Relaxed point defects in NiPt3 (Pm-3m)

Each is one defect in a periodic cell, named by the atoms that it adds and removes. Nearby atoms may have rearranged, and its site needn't be the most stable one. Unless it was free, the lattice is the bulk crystal's, which may come from another functional.

One Ni vacancy (Ni11Pt36, net moment 1.5 μB), relaxed in r2SCAN:
47
Lattice="-3.8508 7.7015 -3.8508 7.7015 3.8508 -3.8508 -3.8508 -7.7015 -3.8508" pbc="T T T"
Pt 0.001 1.948 -9.651
Pt 0.002 5.762 -9.64
Pt 1.949 -1.948 -7.703
Ni -3.86 0.002 -7.703
Ni 0.004 0 -7.706
Pt -5.789 1.911 -7.7
Pt -1.919 1.932 -7.709
Pt 1.919 1.923 -7.706
Ni -0.002 3.853 -7.711
Pt 1.92 5.776 -7.705
Pt -1.927 -3.856 -5.771
Pt 1.948 -3.851 -5.799
Pt -3.855 -1.927 -5.782
Pt 0.007 -1.932 -5.782
Pt -5.782 0.002 -5.782
Pt -1.925 0 -5.776
Pt 1.931 -0.005 -5.777
Pt -3.854 1.925 -5.782
Pt 0 1.925 -5.776
Pt 3.854 1.926 -5.771
Pt -1.931 3.856 -5.775
Pt 1.925 3.851 -5.776
Pt -0.007 5.783 -5.77
Pt 3.855 5.778 -5.77
Pt 1.927 7.706 -5.782
Ni -3.851 -3.861 -3.851
Ni 0.006 -3.851 -3.857
Pt 1.925 -1.925 -3.851
Ni -3.851 0 -3.851
Pt 5.789 1.94 -3.852
Ni -3.85 3.861 -3.85
Pt 1.925 5.776 -3.851
Pt -1.92 -1.925 -3.847
Ni 0.002 -0.002 -3.841
Ni 3.845 0 -3.845
Pt -1.919 1.927 -3.847
Pt 1.919 1.919 -3.844
Ni 3.86 3.849 -3.849
Ni -0.004 3.851 -3.847
Pt -1.949 5.799 -3.849
Pt -1.925 -3.851 -1.925
Pt -0.002 -1.911 -1.912
Pt -1.919 -0.002 -1.919
Pt 1.902 0 -1.902
Pt -0.001 1.903 -1.901
Pt 3.851 1.925 -1.925
Pt -1.925 3.851 -1.925

One Pt vacancy (Ni12Pt35, net moment 0.3 μB), relaxed in r2SCAN:
47
Lattice="-3.8508 7.7015 -3.8508 7.7015 3.8508 -3.8508 -3.8508 -7.7015 -3.8508" pbc="T T T"
Ni 0.002 3.895 -11.502
Pt 1.941 -0.008 -9.601
Pt -0.006 1.911 -9.619
Pt -1.863 3.891 -9.609
Pt 1.852 3.894 -9.638
Pt 1.828 5.778 -7.762
Ni -3.868 -0.004 -7.7
Ni 0.012 -0.004 -7.695
Ni 3.857 -0.039 -7.665
Pt -1.945 1.942 -7.705
Pt 1.925 1.925 -7.702
Ni -0.006 3.889 -7.738
Ni 3.839 3.855 -7.708
Pt -1.893 5.772 -7.736
Ni 3.831 7.694 -7.696
Pt 2.023 -1.927 -7.642
Pt -1.905 -3.855 -5.773
Pt -3.844 -1.932 -5.782
Pt 0.033 -1.918 -5.791
Pt -1.925 0 -5.776
Pt 1.999 -0.043 -5.765
Pt 5.714 -0.041 -5.794
Pt -3.884 1.918 -5.761
Pt -0.007 1.932 -5.77
Pt 3.857 1.94 -5.784
Pt -1.946 3.855 -5.779
Pt 1.91 3.858 -5.802
Pt -3.851 5.776 -5.762
Pt -0.013 5.778 -5.78
Pt 3.851 5.776 -5.776
Pt 1.907 7.695 -5.806
Pt 5.795 3.857 -5.746
Ni 0 -3.851 -3.851
Ni 0.017 0.004 -3.852
Ni 3.848 -0.045 -3.901
Pt 1.936 1.903 -3.864
Pt 5.776 1.925 -3.851
Ni 0 3.851 -3.851
Ni 3.871 3.858 -3.856
Pt 1.942 5.777 -3.859
Pt -1.958 -5.772 -3.817
Pt -1.906 -1.942 -3.847
Pt -1.942 1.924 -3.842
Pt -1.936 5.799 -3.838
Pt 1.925 0 -1.925
Pt 0.013 1.924 -1.922
Pt 3.851 1.926 -1.94
